Relaxed structures: Fddd BaAu2P4(001) on Fd-3m Si(111)

3 cells of BaAu2P4(001) on 7 of Si(111), with [100] along [1-21]; the film is strained by +2.1% and +0.7% in the plane and −1.5% along its normal. The learned potential PET-MAD placed the film on the substrate, for up to three pairs of terminations. DFT then relaxed up to 6 Å on each side of the interface, with the rest of the substrate held and the rest of the film rigid, and the same atoms of each slab alone.

The interface (30 Au, 15 Ba, 7 H, 60 P and 112 Si atoms), relaxed in r2SCAN+rVV10:
224
Lattice="0 6.6516 0 -13.441 -3.3258 0 0 0 64.8" pbc="T T F"
H -13.43 -3.32 6.716
H -11.509 0.006 6.716
H -7.669 0.006 6.716
H -3.829 0.006 6.716
H -9.589 3.332 6.716
H -5.749 3.332 6.716
H -1.909 3.332 6.716
Si -13.432 -3.322 8.21
Si -11.512 0.004 8.21
Si -7.672 0.004 8.21
Si -3.832 0.004 8.21
Si -9.592 3.33 8.21
Si -5.752 3.33 8.21
Si -1.911 3.33 8.21
Si -11.513 -2.215 8.966
Si -13.433 1.111 8.966
Si -9.593 1.111 8.966
Si -5.753 1.111 8.966
Si -1.913 1.111 8.966
Si -7.673 4.437 8.966
Si -3.833 4.437 8.966
Si -11.512 -2.214 11.315
Si -13.432 1.112 11.315
Si -9.591 1.112 11.315
Si -5.751 1.112 11.315
Si -1.911 1.112 11.315
Si -7.671 4.438 11.315
Si -3.831 4.438 11.315
Si -13.431 -1.106 12.094
Si -9.591 -1.106 12.094
Si -5.751 -1.106 12.094
Si -11.511 2.22 12.094
Si -7.671 2.22 12.094
Si -3.831 2.22 12.094
Si -1.911 5.546 12.094
Si -9.601 -1.109 14.441
Si -5.76 -1.109 14.441
Si -11.521 2.217 14.441
Si -7.681 2.217 14.441
Si -3.84 2.217 14.441
Si 0 2.217 14.441
Si -1.92 5.543 14.441
Si -11.521 0 15.225
Si -7.681 0 15.225
Si -3.84 0 15.225
Si 0 0 15.225
Si -9.601 3.326 15.225
Si -5.76 3.326 15.225
Si -1.92 3.326 15.225
Si -11.521 0 17.577
Si -7.681 0 17.577
Si -3.84 0 17.577
Si 0 0 17.577
Si -9.601 3.326 17.577
Si -5.76 3.326 17.577
Si -1.92 3.326 17.577
Si -11.521 -2.217 18.361
Si -9.601 1.109 18.361
Si -5.76 1.109 18.361
Si -1.92 1.109 18.361
Si -7.681 4.434 18.361
Si -3.84 4.434 18.361
Si 0 4.434 18.361
Si -11.521 -2.217 20.712
Si -9.601 1.109 20.712
Si -5.76 1.109 20.712
Si -1.92 1.109 20.712
Si -7.681 4.434 20.712
Si -3.84 4.434 20.712
Si 0 4.434 20.712
Si -9.601 -1.109 21.496
Si -5.76 -1.109 21.496
Si -11.521 2.217 21.496
Si -7.681 2.217 21.496
Si -3.84 2.217 21.496
Si 0 2.217 21.496
Si -1.92 5.543 21.496
Si -9.601 -1.109 23.848
Si -5.76 -1.109 23.848
Si -11.521 2.217 23.848
Si -7.681 2.217 23.848
Si -3.84 2.217 23.848
Si 0 2.217 23.848
Si -1.92 5.543 23.848
Si -11.521 0 24.632
Si -7.681 0 24.632
Si -3.84 0 24.632
Si 0 0 24.632
Si -9.601 3.326 24.632
Si -5.76 3.326 24.632
Si -1.92 3.326 24.632
Si -11.544 0.01 26.977
Si -7.652 -0.005 27.005
Si -3.888 0.007 26.985
Si -13.427 3.321 26.969
Si -9.597 3.33 26.991
Si -5.756 3.304 27.002
Si -1.915 3.342 26.975
Si -9.6 1.084 27.718
Si -1.932 1.096 27.652
Si -3.842 4.439 27.749
Si -11.52 -2.197 27.763
Si -7.663 4.422 27.78
Si -0.013 4.453 27.811
Si -5.771 1.125 27.917
Si -1.937 1.009 29.95
Si -9.619 1.009 30.044
Si -11.505 -2.191 30.116
Si -7.709 4.403 30.145
Si -3.766 4.468 30.087
Si -0.066 4.464 30.195
Si -5.746 1.124 30.375
Si -11.473 2.223 30.807
Si -0.085 2.159 30.78
Si -5.732 -1.189 30.937
Si -3.658 2.272 30.917
Si -9.601 -1.135 31.027
Si -7.841 2.18 30.988
Si -1.968 5.603 31.098
Au -3.389 0.102 32.997
P -0.527 2.022 33.001
P -11.021 2.45 33.024
Au -8.542 -1.968 33.061
P -2.733 2.419 33.082
P -5.151 5.165 33.143
Au -12.478 0.536 33.169
P -8.77 2.247 33.153
P -6.876 -0.716 34.239
Ba -5.577 2.379 34.598
Ba -0.897 6.008 34.819
Ba -10.127 -0.221 35.061
P -6.529 -0.7 36.58
P -4.427 -0.082 36.579
P -2.106 2.448 36.561
P -11.068 2.543 36.616
P -0.053 3.243 36.596
P -9.002 3.306 36.585
Au -3.34 4.467 36.73
Au -12.294 -2.105 36.805
Au -7.781 1.298 36.827
Au -10.029 -0.458 38.419
Au -5.549 2.868 38.419
Au -1.069 6.194 38.419
P -13.301 0.83 38.609
P -4.34 0.83 38.609
P -11.232 1.587 38.609
P -2.271 1.587 38.609
P -8.821 4.156 38.609
P -6.751 4.912 38.609
Ba -12.264 -2.122 40.294
Ba -7.784 1.203 40.294
Ba -3.304 4.529 40.294
P -8.822 -1.75 41.975
P -11.22 0.839 41.978
P -2.259 0.839 41.978
P -13.303 1.576 41.975
P -4.342 1.576 41.975
P -6.739 4.165 41.978
Au -5.545 -0.454 42.175
Au -10.025 2.872 42.175
Au -1.064 2.872 42.175
Au -12.266 -2.12 43.792
Au -7.786 1.206 43.792
Au -3.305 4.532 43.792
P -8.983 -0.827 43.988
P -11.062 -0.089 43.988
P -2.102 -0.089 43.988
P -4.503 2.499 43.988
P -6.582 3.237 43.988
P -0.022 5.825 43.988
Ba -5.543 -0.463 45.674
Ba -10.024 2.863 45.674
Ba -1.063 2.863 45.674
P -11.059 -0.835 47.357
P -8.989 -0.08 47.36
P -6.579 2.491 47.357
P -4.508 3.246 47.36
P -2.098 5.817 47.357
P -0.028 6.572 47.36
Au -12.266 1.204 47.546
Au -3.306 1.204 47.546
Au -7.786 4.53 47.546
Au -5.549 -0.458 49.186
Au -10.029 2.868 49.186
Au -1.069 2.868 49.186
P -13.301 -2.495 49.376
P -11.232 -1.739 49.376
P -8.821 0.83 49.376
P -6.751 1.587 49.376
P -4.34 4.156 49.376
P -2.271 4.912 49.376
Ba -12.264 1.203 51.061
Ba -3.304 1.203 51.061
Ba -7.784 4.529 51.061
P -11.22 -2.486 52.745
P -13.303 -1.75 52.741
P -6.739 0.839 52.745
P -8.822 1.576 52.741
P -2.259 4.165 52.745
P -4.342 4.902 52.741
Au -10.025 -0.454 52.942
Au -5.545 2.872 52.942
Au -1.064 6.198 52.942
Au -12.275 1.208 54.522
Au -3.314 1.208 54.522
Au -7.795 4.534 54.522
P -4.548 -0.766 54.743
P -6.631 -0.106 54.719
P -9.029 2.56 54.743
P -0.068 2.56 54.743
P -11.111 3.22 54.719
P -2.15 3.22 54.719
Ba -10.25 -0.762 56.441
Ba -5.77 2.563 56.441
Ba -1.289 5.889 56.441
P -4.624 -0.838 57.464
P -9.104 2.488 57.464
P -0.144 2.488 57.464
Au -12.268 -2.74 57.989
Au -7.788 0.586 57.989
Au -3.308 3.912 57.989
P -6.51 -1.362 58.147
P -10.99 1.964 58.147
P -2.03 1.964 58.147

The strained slab of Fddd BaAu2P4(001) alone (30 Au, 15 Ba and 60 P atoms), relaxed in r2SCAN+rVV10:
105
Lattice="0 6.6516 0 -13.441 -3.3258 0 0 0 40.32" pbc="T T F"
P -0.039 3.524 7.093
Au -12.336 2.164 7.746
P -6.341 0.52 8.142
P -1.683 3.587 8.319
Au -3.032 1.691 8.463
P -11.247 -2.548 8.603
Au -7.8 -1.211 8.726
P -4.533 -0.08 9.035
P -9.25 3.627 9.243
Ba -10.5 0.323 9.535
Ba -5.672 3.204 9.72
Ba -1.007 6.239 9.979
P -6.635 -0.848 11.577
P -4.548 -0.155 11.573
P -2.096 2.502 11.573
P -11.198 2.576 11.641
P -9.098 3.17 11.568
P -0.055 3.329 11.56
Au -12.225 -1.968 11.735
Au -7.835 1.182 11.703
Au -3.322 4.497 11.779
Au -10.05 -0.443 13.403
Au -5.57 2.883 13.403
Au -1.089 6.209 13.403
P -13.322 0.846 13.593
P -4.361 0.846 13.593
P -11.252 1.602 13.594
P -2.292 1.602 13.594
P -8.841 4.172 13.593
P -6.772 4.928 13.594
Ba -12.285 -2.107 15.278
Ba -7.805 1.219 15.278
Ba -3.325 4.545 15.278
P -8.843 -1.734 16.959
P -11.24 0.855 16.962
P -2.28 0.855 16.962
P -13.323 1.592 16.959
P -4.363 1.592 16.959
P -6.76 4.181 16.962
Au -5.565 -0.439 17.16
Au -10.046 2.887 17.16
Au -1.085 2.887 17.16
Au -12.287 -2.105 18.776
Au -7.806 1.221 18.776
Au -3.326 4.547 18.776
P -9.004 -0.811 18.972
P -11.083 -0.073 18.972
P -2.123 -0.073 18.972
P -4.523 2.515 18.972
P -6.603 3.252 18.972
P -0.043 5.84 18.972
Ba -5.564 -0.447 20.658
Ba -10.044 2.878 20.658
Ba -1.084 2.878 20.658
P -11.08 -0.819 22.341
P -9.009 -0.065 22.345
P -6.599 2.506 22.341
P -4.529 3.261 22.345
P -2.119 5.832 22.341
P -0.049 6.587 22.345
Au -12.287 1.219 22.53
Au -3.326 1.219 22.53
Au -7.807 4.545 22.53
Au -5.57 -0.443 24.17
Au -10.05 2.883 24.17
Au -1.089 2.883 24.17
P -13.322 -2.48 24.36
P -11.252 -1.724 24.36
P -8.841 0.846 24.36
P -6.772 1.602 24.36
P -4.361 4.172 24.36
P -2.292 4.928 24.36
Ba -12.285 1.219 26.045
Ba -3.325 1.219 26.045
Ba -7.805 4.545 26.045
P -11.24 -2.471 27.729
P -13.323 -1.734 27.726
P -6.76 0.855 27.729
P -8.843 1.592 27.726
P -2.28 4.181 27.729
P -4.363 4.917 27.726
Au -10.046 -0.439 27.926
Au -5.565 2.887 27.926
Au -1.085 6.213 27.926
Au -12.296 1.224 29.506
Au -3.335 1.224 29.506
Au -7.815 4.549 29.506
P -4.569 -0.751 29.728
P -6.651 -0.091 29.704
P -9.05 2.575 29.728
P -0.089 2.575 29.728
P -11.132 3.235 29.704
P -2.171 3.235 29.704
Ba -10.271 -0.747 31.425
Ba -5.79 2.579 31.425
Ba -1.31 5.905 31.425
P -4.645 -0.822 32.448
P -9.125 2.503 32.448
P -0.165 2.503 32.448
Au -12.289 -2.724 32.974
Au -7.809 0.601 32.974
Au -3.328 3.927 32.974
P -6.531 -1.346 33.131
P -11.011 1.98 33.131
P -2.05 1.98 33.131
